Relaxed surfaces of Co6O12H5 (P21/m)

Miller indices refer to the conventional cell with roughly a = 9.3 Å, b = 8.5 Å, c = 4.3 Å, beta = 90.0°. A slab's termination, or an adsorbate's site, needn't be the most stable one. Unless it was free, the lattice is the bulk crystal's, which may come from another functional.

A (101) slab with H added as an adsorbate (24 Co, 21 H and 48 O atoms, net moment 1 μB), relaxed in r2SCAN+U with the first 23 atoms held:
93
Lattice="8.4868 0 0 0 10.2579 0 0 0 22.6828" pbc="T T F"
H 6.366 6.632 5.727
H 0.762 6.592 5.761
H 3.482 6.596 5.764
O 0.712 5.759 6.246
O 3.531 5.76 6.246
O 6.365 5.806 6.225
H 4.913 3.642 6.742
H 7.817 3.643 6.742
O 0.691 1.667 7.075
O 3.552 1.668 7.075
O 6.365 1.695 7.083
Co 2.122 5.827 7.519
Co 4.956 5.932 7.497
Co 7.774 5.932 7.497
O 2.122 7.701 7.509
O 4.942 7.796 7.504
O 7.788 7.797 7.504
O 4.951 3.963 7.659
O 7.779 3.963 7.659
Co 2.122 0.68 7.766
Co 4.967 0.66 7.791
Co 7.763 0.66 7.79
O 2.122 4.012 7.81
O 6.365 9.796 8.279
Co 6.365 2.94 8.5
Co 0.733 2.951 8.499
Co 3.51 2.951 8.499
O 0.709 9.886 8.548
O 3.535 9.886 8.548
O 0.701 6.091 8.738
O 3.542 6.091 8.738
O 6.365 6.178 8.725
Co 0.713 7.958 8.724
Co 3.531 7.958 8.724
Co 6.365 8.046 8.686
O 2.122 1.899 9.139
O 4.951 1.911 9.163
O 7.779 1.91 9.163
H 0.714 10.16 9.544
H 3.529 10.159 9.544
H 0.726 4.98 9.724
H 3.517 4.98 9.724
H 6.365 4.999 9.723
O 4.954 8.04 10.033
O 7.776 8.04 10.034
O 6.365 4.069 10.124
O 2.122 8.006 10.063
O 0.706 4.046 10.153
O 3.537 4.046 10.153
H 2.121 7.071 10.493
H 4.975 7.102 10.464
H 7.755 7.102 10.465
H 4.935 1.935 10.599
H 7.795 1.935 10.6
O 0.706 10.17 10.997
O 3.537 10.17 10.997
O 6.365 10.179 10.982
Co 2.121 4.069 11.51
Co 4.916 4.122 11.451
Co 7.814 4.122 11.451
O 2.121 5.946 11.454
O 4.956 5.994 11.451
O 7.774 5.995 11.452
O 4.935 2.201 11.605
O 7.795 2.201 11.605
Co 4.98 9.131 11.647
Co 7.75 9.131 11.647
Co 2.122 9.145 11.662
O 2.122 2.252 11.907
Co 6.365 1.126 12.352
Co 0.732 1.165 12.371
Co 3.512 1.165 12.371
O 6.365 8.138 12.352
O 0.706 8.133 12.506
O 3.537 8.134 12.506
O 0.686 4.315 12.713
O 3.557 4.316 12.713
O 6.365 4.337 12.72
Co 0.713 6.183 12.683
Co 3.531 6.183 12.682
Co 6.365 6.31 12.684
O 2.122 0.119 13.079
O 4.948 0.151 13.061
O 7.782 0.15 13.061
H 0.65 8.452 13.422
H 3.593 8.452 13.422
H 6.368 3.851 13.552
O 4.938 6.461 13.943
O 7.791 6.46 13.944
O 2.122 6.303 13.96
H 2.123 5.454 14.419
H 4.944 5.749 14.59
H 7.786 5.748 14.592

A (101) slab with H added as an adsorbate (24 Co, 21 H and 48 O atoms, net moment 1 μB), relaxed in r2SCAN+U with the first 23 atoms held:
93
Lattice="8.4868 0 0 0 10.2579 0 0 0 22.6828" pbc="T T F"
H 6.366 6.632 5.727
H 0.762 6.592 5.761
H 3.482 6.596 5.764
O 0.712 5.759 6.246
O 3.531 5.76 6.246
O 6.365 5.806 6.225
H 4.913 3.642 6.742
H 7.817 3.643 6.742
O 0.691 1.667 7.075
O 3.552 1.668 7.075
O 6.365 1.695 7.083
Co 2.122 5.827 7.519
Co 4.956 5.932 7.497
Co 7.774 5.932 7.497
O 2.122 7.701 7.509
O 4.942 7.796 7.504
O 7.788 7.797 7.504
O 4.951 3.963 7.659
O 7.779 3.963 7.659
Co 2.122 0.68 7.766
Co 4.967 0.66 7.791
Co 7.763 0.66 7.79
O 2.122 4.012 7.81
O 6.365 9.803 8.299
Co 6.365 2.939 8.497
Co 0.738 2.953 8.495
Co 3.505 2.953 8.496
O 0.709 9.884 8.545
O 3.535 9.885 8.545
O 0.701 6.092 8.741
O 3.542 6.092 8.741
O 6.365 6.179 8.726
Co 0.707 7.958 8.727
Co 3.536 7.958 8.727
Co 6.365 8.046 8.696
O 2.122 1.898 9.137
O 4.948 1.909 9.151
O 7.782 1.909 9.151
H 0.72 10.164 9.54
H 3.524 10.164 9.54
H 0.733 4.978 9.721
H 3.51 4.978 9.721
H 6.365 4.99 9.725
O 0.719 4.041 10.143
O 3.524 4.041 10.143
O 6.365 4.057 10.113
O 2.122 8.012 10.07
O 4.964 8.052 10.061
O 7.766 8.052 10.061
H 2.122 7.086 10.475
H 4.991 7.122 10.493
H 7.739 7.122 10.492
H 4.929 1.915 10.577
H 7.801 1.915 10.577
O 0.725 10.196 10.988
O 3.518 10.196 10.989
O 6.365 10.238 11.005
Co 2.122 4.053 11.503
Co 4.96 4.088 11.468
Co 7.77 4.088 11.468
O 2.122 5.914 11.47
O 4.976 5.968 11.481
O 7.756 5.967 11.48
O 4.928 2.19 11.577
O 7.802 2.189 11.577
Co 2.122 9.158 11.667
Co 4.962 9.205 11.658
Co 7.768 9.205 11.657
O 2.121 2.305 11.896
Co 0.728 1.192 12.366
Co 3.516 1.192 12.367
Co 6.365 1.205 12.37
O 0.7 8.138 12.523
O 3.543 8.138 12.523
O 6.365 8.243 12.534
O 6.365 4.109 12.703
O 0.699 4.295 12.702
O 3.545 4.295 12.702
Co 0.705 6.157 12.7
Co 3.538 6.157 12.7
Co 6.365 6.141 12.751
O 2.122 0.149 13.077
O 4.945 0.191 13.081
O 7.785 0.191 13.081
H 0.699 8.463 13.437
H 3.545 8.463 13.437
H 6.365 8.613 13.431
O 2.121 6.301 13.963
O 4.926 6.32 14.01
O 7.803 6.318 14.01
H 2.122 5.484 14.477
H 7.813 5.518 14.549
H 4.917 5.524 14.554

A (101) slab with H added as an adsorbate (24 Co, 21 H and 48 O atoms, net moment 1 μB), relaxed in r2SCAN+U with the first 23 atoms held:
93
Lattice="8.4868 0 0 0 10.2579 0 0 0 22.6828" pbc="T T F"
H 6.366 6.632 5.727
H 0.762 6.592 5.761
H 3.482 6.596 5.764
O 0.712 5.759 6.246
O 3.531 5.76 6.246
O 6.365 5.806 6.225
H 4.913 3.642 6.742
H 7.817 3.643 6.742
O 0.691 1.667 7.075
O 3.552 1.668 7.075
O 6.365 1.695 7.083
Co 2.122 5.827 7.519
Co 4.956 5.932 7.497
Co 7.774 5.932 7.497
O 2.122 7.701 7.509
O 4.942 7.796 7.504
O 7.788 7.797 7.504
O 4.951 3.963 7.659
O 7.779 3.963 7.659
Co 2.122 0.68 7.766
Co 4.967 0.66 7.791
Co 7.763 0.66 7.79
O 2.122 4.012 7.81
O 6.364 9.799 8.289
Co 6.365 2.94 8.5
Co 0.737 2.951 8.498
Co 3.506 2.952 8.498
O 3.535 9.882 8.549
O 0.709 9.886 8.55
O 0.702 6.093 8.741
O 3.54 6.087 8.738
O 6.367 6.181 8.722
Co 0.709 7.959 8.729
Co 3.534 7.951 8.724
Co 6.364 8.044 8.691
O 2.123 1.895 9.139
O 4.948 1.911 9.162
O 7.783 1.913 9.162
H 0.719 10.168 9.541
H 3.534 10.155 9.529
H 0.732 4.979 9.719
H 3.508 4.977 9.719
H 6.367 5.008 9.712
O 4.956 8.03 10.02
O 0.716 4.042 10.144
O 3.524 4.04 10.145
O 6.365 4.078 10.111
O 2.124 8.014 10.081
O 7.771 8.06 10.06
H 2.123 7.086 10.484
H 4.972 7.092 10.475
H 7.755 7.118 10.497
H 4.95 1.941 10.604
H 7.793 1.936 10.613
O 6.434 0.014 11.024
O 0.736 10.204 11.009
O 3.536 10.19 11.033
Co 2.12 4.059 11.504
Co 4.955 4.131 11.459
Co 7.773 4.131 11.46
O 2.117 5.915 11.475
O 4.94 6.003 11.459
O 7.773 6 11.454
O 4.955 2.218 11.603
O 7.798 2.216 11.611
Co 2.124 9.158 11.697
Co 4.958 9.188 11.695
Co 7.793 9.199 11.668
O 2.126 2.311 11.91
Co 0.733 1.203 12.388
Co 3.533 1.221 12.402
Co 6.378 1.198 12.393
O 0.706 8.14 12.54
O 6.379 8.165 12.545
O 3.478 8.101 12.6
O 0.69 4.308 12.698
O 3.55 4.297 12.695
O 6.363 4.316 12.689
Co 0.697 6.165 12.699
Co 3.527 6.155 12.711
Co 6.359 6.18 12.696
O 2.13 0.162 13.1
O 7.798 0.179 13.102
O 4.962 0.278 13.163
H 3.447 8.409 13.518
H 0.695 8.461 13.456
H 6.402 8.492 13.46
O 2.108 6.272 13.981
O 4.945 6.318 13.971
O 7.775 6.329 13.965
H 2.095 5.444 14.476
H 4.958 5.511 14.499
H 7.772 5.526 14.498

A (101) slab with H added as an adsorbate (24 Co, 21 H and 48 O atoms, net moment 1 μB), relaxed in r2SCAN+U with the first 23 atoms held:
93
Lattice="8.4868 0 0 0 10.2579 0 0 0 22.6828" pbc="T T F"
H 6.366 6.632 5.727
H 0.762 6.592 5.761
H 3.482 6.596 5.764
O 0.712 5.759 6.246
O 3.531 5.76 6.246
O 6.365 5.806 6.225
H 4.913 3.642 6.742
H 7.817 3.643 6.742
O 0.691 1.667 7.075
O 3.552 1.668 7.075
O 6.365 1.695 7.083
Co 2.122 5.827 7.519
Co 4.956 5.932 7.497
Co 7.774 5.932 7.497
O 2.122 7.701 7.509
O 4.942 7.796 7.504
O 7.788 7.797 7.504
O 4.951 3.963 7.659
O 7.779 3.963 7.659
Co 2.122 0.68 7.766
Co 4.967 0.66 7.791
Co 7.763 0.66 7.79
O 2.122 4.012 7.81
O 6.365 9.795 8.268
Co 6.365 2.942 8.5
Co 0.737 2.952 8.498
Co 3.506 2.952 8.498
O 0.708 9.884 8.543
O 3.536 9.884 8.543
O 0.703 6.091 8.739
O 3.541 6.09 8.739
O 6.365 6.181 8.723
Co 0.708 7.958 8.724
Co 3.535 7.958 8.725
Co 6.365 8.049 8.693
O 2.122 1.897 9.139
O 4.95 1.913 9.168
O 7.78 1.913 9.168
H 0.713 10.163 9.537
H 3.531 10.163 9.538
H 0.734 4.98 9.715
H 3.51 4.98 9.715
H 6.365 5.01 9.71
O 4.956 8.04 10.047
O 7.774 8.04 10.047
O 0.719 4.042 10.141
O 3.525 4.042 10.142
O 6.365 4.078 10.109
O 2.122 8.015 10.066
H 2.122 7.086 10.47
H 4.971 7.097 10.482
H 7.759 7.097 10.482
H 4.953 1.938 10.591
H 7.778 1.938 10.591
O 6.365 10.139 10.937
O 0.713 10.194 10.986
O 3.531 10.194 10.986
O 4.951 5.997 11.444
O 7.779 5.997 11.444
Co 2.122 4.065 11.502
Co 4.956 4.132 11.457
Co 7.774 4.132 11.457
O 2.122 5.922 11.458
O 4.944 2.219 11.602
O 7.786 2.219 11.602
Co 4.966 9.174 11.642
Co 7.765 9.174 11.642
Co 2.122 9.16 11.659
O 2.122 2.309 11.908
Co 0.726 1.193 12.362
Co 3.517 1.193 12.362
Co 6.365 1.202 12.392
O 0.714 8.141 12.519
O 3.53 8.141 12.519
O 6.365 8.152 12.515
O 0.695 4.317 12.693
O 3.549 4.317 12.693
O 6.365 4.318 12.685
Co 0.704 6.177 12.684
Co 3.54 6.177 12.684
Co 6.365 6.185 12.682
O 2.122 0.152 13.066
O 4.952 0.166 13.067
O 7.778 0.166 13.067
H 0.715 8.459 13.436
H 3.529 8.459 13.436
H 6.365 8.481 13.428
O 2.122 6.32 13.954
O 4.948 6.338 13.952
O 7.782 6.338 13.952
H 2.122 5.507 14.473
H 4.951 5.53 14.479
H 7.779 5.529 14.478

A (101) slab with H added as an adsorbate (24 Co, 21 H and 48 O atoms, net moment 3 μB), relaxed in r2SCAN+U with the first 23 atoms held:
93
Lattice="8.4868 0 0 0 10.2579 0 0 0 22.6828" pbc="T T F"
H 6.366 6.632 5.727
H 0.762 6.592 5.761
H 3.482 6.596 5.764
O 0.712 5.759 6.246
O 3.531 5.76 6.246
O 6.365 5.806 6.225
H 4.913 3.642 6.742
H 7.817 3.643 6.742
O 0.691 1.667 7.075
O 3.552 1.668 7.075
O 6.365 1.695 7.083
Co 2.122 5.827 7.519
Co 4.956 5.932 7.497
Co 7.774 5.932 7.497
O 2.122 7.701 7.509
O 4.942 7.796 7.504
O 7.788 7.797 7.504
O 4.951 3.963 7.659
O 7.779 3.963 7.659
Co 2.122 0.68 7.766
Co 4.967 0.66 7.791
Co 7.763 0.66 7.79
O 2.122 4.012 7.81
O 6.365 9.803 8.296
Co 6.365 2.942 8.497
Co 0.737 2.951 8.495
Co 3.506 2.952 8.496
O 0.708 9.885 8.545
O 3.535 9.884 8.545
O 0.702 6.092 8.739
O 3.542 6.091 8.741
O 6.365 6.183 8.724
Co 0.708 7.958 8.727
Co 3.535 7.957 8.728
Co 6.365 8.047 8.694
O 2.121 1.896 9.136
O 4.951 1.91 9.156
O 7.78 1.91 9.157
H 0.711 10.165 9.538
H 3.529 10.168 9.536
H 0.727 4.975 9.721
H 3.514 4.97 9.722
H 6.365 5.007 9.718
O 0.708 4.036 10.137
O 3.53 4.032 10.141
O 6.368 4.074 10.108
O 2.123 8.014 10.075
O 7.769 8.048 10.055
O 4.96 8.054 10.059
H 2.116 7.085 10.481
H 4.984 7.12 10.49
H 7.754 7.108 10.486
H 4.954 1.924 10.586
H 7.783 1.93 10.594
O 0.705 10.196 10.989
O 3.53 10.21 10.99
O 6.374 10.213 11.007
Co 2.113 4.044 11.491
Co 4.967 4.104 11.459
Co 7.773 4.116 11.46
O 2.092 5.895 11.454
O 4.975 5.983 11.469
O 7.777 5.983 11.453
O 4.958 2.196 11.588
O 7.781 2.2 11.596
Co 2.122 9.178 11.664
Co 4.961 9.197 11.657
Co 7.772 9.178 11.657
O 2.11 2.29 11.865
Co 0.718 1.193 12.367
Co 3.519 1.207 12.364
Co 6.369 1.172 12.373
O 0.71 8.138 12.517
O 3.538 8.214 12.545
O 6.366 8.156 12.529
O 3.548 4.205 12.689
O 0.69 4.294 12.699
O 6.373 4.297 12.697
Co 0.692 6.159 12.691
Co 6.385 6.171 12.71
Co 3.559 6.157 12.788
O 2.12 0.166 13.072
O 4.946 0.181 13.082
O 7.784 0.165 13.084
H 0.697 8.457 13.434
H 6.372 8.487 13.442
H 3.553 8.601 13.436
O 2.059 6.337 14.029
O 7.793 6.332 13.968
O 5.048 6.34 14.07
H 7.792 5.533 14.509
H 2.028 5.562 14.602
H 5.099 5.552 14.622

A (101) slab with H added as an adsorbate (24 Co, 21 H and 48 O atoms, net moment 3 μB), relaxed in r2SCAN+U with the first 23 atoms held:
93
Lattice="8.4868 0 0 0 10.2579 0 0 0 22.6828" pbc="T T F"
H 6.366 6.632 5.727
H 0.762 6.592 5.761
H 3.482 6.596 5.764
O 0.712 5.759 6.246
O 3.531 5.76 6.246
O 6.365 5.806 6.225
H 4.913 3.642 6.742
H 7.817 3.643 6.742
O 0.691 1.667 7.075
O 3.552 1.668 7.075
O 6.365 1.695 7.083
Co 2.122 5.827 7.519
Co 4.956 5.932 7.497
Co 7.774 5.932 7.497
O 2.122 7.701 7.509
O 4.942 7.796 7.504
O 7.788 7.797 7.504
O 4.951 3.963 7.659
O 7.779 3.963 7.659
Co 2.122 0.68 7.766
Co 4.967 0.66 7.791
Co 7.763 0.66 7.79
O 2.122 4.012 7.81
O 6.365 9.912 8.35
Co 6.365 2.937 8.501
Co 0.737 2.954 8.501
Co 3.506 2.954 8.502
O 0.709 9.884 8.56
O 3.535 9.884 8.56
O 0.708 6.085 8.742
O 3.536 6.085 8.743
O 6.365 6.062 8.731
Co 0.717 7.952 8.744
Co 3.527 7.952 8.744
Co 6.365 8.044 8.716
O 2.122 1.895 9.138
O 4.951 1.894 9.147
O 7.78 1.894 9.147
H 0.717 10.155 9.557
H 3.527 10.155 9.557
H 0.733 4.965 9.729
H 3.51 4.965 9.73
H 6.365 4.984 9.66
O 0.717 4.026 10.149
O 3.527 4.026 10.149
O 6.365 4.043 10.122
O 2.122 7.996 10.087
O 4.908 8.019 10.133
O 7.823 8.019 10.133
H 2.122 7.066 10.49
H 4.942 1.901 10.611
H 7.788 1.901 10.611
H 4.925 7.07 10.553
H 7.805 7.07 10.552
O 0.717 10.169 11.017
O 3.527 10.169 11.017
O 6.365 10.165 11.027
Co 2.122 4.037 11.514
Co 4.959 4.097 11.467
Co 7.771 4.097 11.467
O 2.122 5.897 11.483
O 4.949 5.958 11.476
O 7.781 5.958 11.476
O 4.946 2.174 11.604
O 7.784 2.174 11.604
Co 2.122 9.137 11.693
Co 4.946 9.149 11.694
Co 7.784 9.149 11.694
O 2.122 2.282 11.916
Co 6.365 1.144 12.38
Co 0.723 1.171 12.389
Co 3.52 1.171 12.389
O 0.714 8.116 12.56
O 3.53 8.116 12.56
O 6.365 8.125 12.553
O 0.696 4.279 12.707
O 3.548 4.279 12.707
O 6.365 4.274 12.7
Co 0.703 6.139 12.713
Co 3.541 6.139 12.713
Co 6.365 6.144 12.71
O 2.122 0.133 13.098
O 4.951 0.157 13.109
O 7.78 0.157 13.108
H 0.717 8.433 13.478
H 3.527 8.433 13.478
H 6.366 8.447 13.469
O 2.122 6.281 13.983
O 4.949 6.294 13.981
O 7.782 6.294 13.981
H 2.122 5.469 14.503
H 4.951 5.485 14.506
H 7.78 5.485 14.507

A (101) slab with H added as an adsorbate (24 Co, 21 H and 48 O atoms, net moment 3 μB), relaxed in r2SCAN+U with the first 23 atoms held:
93
Lattice="8.4868 0 0 0 10.2579 0 0 0 22.6828" pbc="T T F"
H 6.366 6.632 5.727
H 0.762 6.592 5.761
H 3.482 6.596 5.764
O 0.712 5.759 6.246
O 3.531 5.76 6.246
O 6.365 5.806 6.225
H 4.913 3.642 6.742
H 7.817 3.643 6.742
O 0.691 1.667 7.075
O 3.552 1.668 7.075
O 6.365 1.695 7.083
Co 2.122 5.827 7.519
Co 4.956 5.932 7.497
Co 7.774 5.932 7.497
O 2.122 7.701 7.509
O 4.942 7.796 7.504
O 7.788 7.797 7.504
O 4.951 3.963 7.659
O 7.779 3.963 7.659
Co 2.122 0.68 7.766
Co 4.967 0.66 7.791
Co 7.763 0.66 7.79
O 2.122 4.012 7.81
O 6.366 9.799 8.286
Co 6.365 2.942 8.499
Co 0.739 2.952 8.495
Co 3.505 2.952 8.498
O 0.708 9.885 8.544
O 3.535 9.885 8.53
O 0.701 6.092 8.74
O 3.542 6.091 8.741
O 6.366 6.181 8.724
Co 0.708 7.961 8.723
Co 3.536 7.965 8.719
Co 6.365 8.048 8.69
O 2.12 1.899 9.135
O 4.95 1.916 9.169
O 7.782 1.914 9.162
H 0.714 10.165 9.537
H 3.529 10.118 9.593
H 0.731 4.983 9.713
H 3.514 4.99 9.709
H 6.37 5.013 9.709
O 4.967 8.046 10.044
O 7.77 8.053 10.05
O 0.72 4.045 10.142
O 3.526 4.051 10.143
O 6.369 4.082 10.112
O 2.117 8.017 10.06
H 2.118 7.089 10.462
H 4.981 7.104 10.478
H 7.756 7.111 10.482
H 4.934 1.948 10.587
H 7.789 1.944 10.586
O 3.531 10.142 10.924
O 0.712 10.198 10.986
O 6.366 10.214 10.995
O 4.956 6.004 11.446
O 7.781 6 11.446
Co 2.125 4.081 11.51
Co 4.962 4.139 11.458
Co 7.776 4.133 11.458
O 2.125 5.938 11.458
O 4.953 2.231 11.6
O 7.784 2.209 11.596
Co 2.126 9.165 11.647
Co 4.955 9.179 11.633
Co 7.771 9.184 11.648
O 2.123 2.297 11.864
Co 0.719 1.196 12.363
Co 3.528 1.239 12.407
Co 6.37 1.176 12.359
O 0.705 8.149 12.516
O 3.538 8.145 12.505
O 6.369 8.163 12.515
O 0.702 4.326 12.694
O 3.55 4.327 12.696
O 6.369 4.323 12.689
Co 0.704 6.187 12.685
Co 3.544 6.187 12.684
Co 6.369 6.192 12.684
O 2.126 0.156 13.062
O 4.938 0.169 13.053
O 7.779 0.168 13.072
H 0.696 8.473 13.431
H 3.544 8.474 13.418
H 6.372 8.493 13.428
O 2.125 6.34 13.953
O 4.951 6.349 13.953
O 7.785 6.344 13.955
H 2.125 5.535 14.484
H 4.953 5.542 14.481
H 7.782 5.535 14.479

A (101) slab with H added as an adsorbate (24 Co, 21 H and 48 O atoms, net moment 1 μB), relaxed in r2SCAN+U with the first 23 atoms held:
93
Lattice="8.4868 0 0 0 10.2579 0 0 0 22.6828" pbc="T T F"
H 6.366 6.632 5.727
H 0.762 6.592 5.761
H 3.482 6.596 5.764
O 0.712 5.759 6.246
O 3.531 5.76 6.246
O 6.365 5.806 6.225
H 4.913 3.642 6.742
H 7.817 3.643 6.742
O 0.691 1.667 7.075
O 3.552 1.668 7.075
O 6.365 1.695 7.083
Co 2.122 5.827 7.519
Co 4.956 5.932 7.497
Co 7.774 5.932 7.497
O 2.122 7.701 7.509
O 4.942 7.796 7.504
O 7.788 7.797 7.504
O 4.951 3.963 7.659
O 7.779 3.963 7.659
Co 2.122 0.68 7.766
Co 4.967 0.66 7.791
Co 7.763 0.66 7.79
O 2.122 4.012 7.81
O 6.365 9.8 8.291
Co 6.365 2.94 8.499
Co 0.738 2.951 8.497
Co 3.506 2.951 8.497
O 0.708 9.886 8.547
O 3.536 9.886 8.547
O 0.702 6.091 8.74
O 3.541 6.091 8.74
O 6.365 6.181 8.724
Co 0.708 7.959 8.725
Co 3.535 7.959 8.725
Co 6.365 8.047 8.693
O 2.122 1.895 9.132
O 4.949 1.91 9.161
O 7.781 1.91 9.161
H 0.713 10.164 9.541
H 3.53 10.163 9.541
H 0.732 4.975 9.722
H 3.511 4.975 9.722
H 6.365 5.004 9.717
O 0.719 4.037 10.143
O 3.525 4.037 10.144
O 6.365 4.073 10.113
O 2.122 8.016 10.068
O 4.961 8.047 10.052
O 7.769 8.047 10.052
H 2.122 7.088 10.472
H 4.976 7.104 10.483
H 7.755 7.104 10.483
H 4.946 1.931 10.604
H 7.784 1.931 10.605
O 0.711 10.19 10.996
O 3.532 10.19 10.996
O 6.365 10.206 11.009
O 4.952 5.988 11.446
O 7.779 5.988 11.446
Co 2.122 4.059 11.516
Co 4.957 4.12 11.46
Co 7.773 4.12 11.46
O 2.122 5.924 11.458
O 4.95 2.199 11.606
O 7.78 2.199 11.606
Co 2.122 9.161 11.664
Co 4.96 9.175 11.655
Co 7.77 9.175 11.655
O 2.122 2.277 11.842
Co 0.72 1.188 12.375
Co 3.523 1.188 12.375
Co 6.365 1.161 12.378
O 0.707 8.138 12.517
O 3.537 8.138 12.517
O 6.365 8.151 12.52
O 0.698 4.31 12.698
O 3.546 4.31 12.698
O 6.365 4.309 12.689
Co 0.703 6.173 12.685
Co 3.541 6.173 12.685
Co 6.365 6.177 12.684
O 2.122 0.151 13.077
O 4.948 0.154 13.083
O 7.783 0.154 13.083
H 0.7 8.462 13.432
H 3.543 8.462 13.432
H 6.365 8.482 13.433
O 2.122 6.324 13.954
O 4.949 6.332 13.954
O 7.782 6.333 13.954
H 2.122 5.518 14.483
H 4.951 5.525 14.482
H 7.779 5.526 14.483

A (101) slab (24 Co, 20 H and 48 O atoms, net moment 2 μB), relaxed in r2SCAN+U with the first 23 atoms held:
92
Lattice="8.4868 0 0 0 10.2579 0 0 0 22.6828" pbc="T T F"
H 6.366 6.632 5.727
H 0.762 6.592 5.761
H 3.482 6.596 5.764
O 0.712 5.759 6.246
O 3.531 5.76 6.246
O 6.365 5.806 6.225
H 4.913 3.642 6.742
H 7.817 3.643 6.742
O 0.691 1.667 7.075
O 3.552 1.668 7.075
O 6.365 1.695 7.083
Co 2.122 5.827 7.519
Co 4.956 5.932 7.497
Co 7.774 5.932 7.497
O 2.122 7.701 7.509
O 4.942 7.796 7.504
O 7.788 7.797 7.504
O 4.951 3.963 7.659
O 7.779 3.963 7.659
Co 2.122 0.68 7.766
Co 4.967 0.66 7.791
Co 7.763 0.66 7.79
O 2.122 4.012 7.81
O 6.366 9.8 8.284
Co 6.365 2.942 8.5
Co 0.737 2.951 8.497
Co 3.506 2.95 8.499
O 0.709 9.886 8.545
O 3.534 9.887 8.537
O 0.702 6.091 8.741
O 3.541 6.09 8.741
O 6.366 6.182 8.724
Co 0.71 7.961 8.719
Co 3.533 7.965 8.717
Co 6.365 8.05 8.685
O 2.121 1.9 9.14
O 4.951 1.914 9.17
O 7.78 1.913 9.163
H 0.713 10.159 9.543
H 3.532 10.116 9.602
H 0.733 4.979 9.716
H 3.51 4.982 9.712
H 6.37 5.016 9.704
O 4.96 8.048 10.024
O 7.776 8.056 10.03
O 0.717 4.042 10.149
O 3.528 4.046 10.15
O 6.368 4.088 10.114
O 2.117 8.013 10.06
H 2.118 7.085 10.457
H 4.977 7.11 10.453
H 7.758 7.118 10.456
H 7.781 1.949 10.6
H 4.94 1.953 10.607
O 3.54 10.128 10.938
O 0.707 10.18 10.989
O 6.365 10.197 10.993
O 4.947 6.016 11.436
O 7.787 6.012 11.437
Co 2.123 4.074 11.513
Co 7.776 4.147 11.463
Co 4.96 4.154 11.462
O 2.123 5.929 11.46
O 4.959 2.238 11.614
O 7.779 2.214 11.606
Co 4.975 9.142 11.639
Co 7.749 9.146 11.654
Co 2.126 9.156 11.655
O 2.111 2.318 11.938
O 6.363 8.109 12.336
Co 0.717 1.183 12.358
Co 3.534 1.229 12.414
Co 6.372 1.154 12.364
O 0.7 8.142 12.519
O 3.542 8.136 12.509
O 0.694 4.333 12.697
O 3.555 4.332 12.699
O 6.367 4.407 12.682
Co 0.706 6.192 12.683
Co 3.54 6.191 12.681
Co 6.367 6.284 12.656
O 4.94 0.152 13.047
O 2.124 0.144 13.06
O 7.782 0.156 13.065
H 0.654 8.465 13.434
H 3.586 8.462 13.423
O 4.956 6.38 13.93
O 7.776 6.377 13.931
O 2.123 6.335 13.95
H 5.001 5.56 14.436
H 7.73 5.554 14.434
H 2.123 5.528 14.477
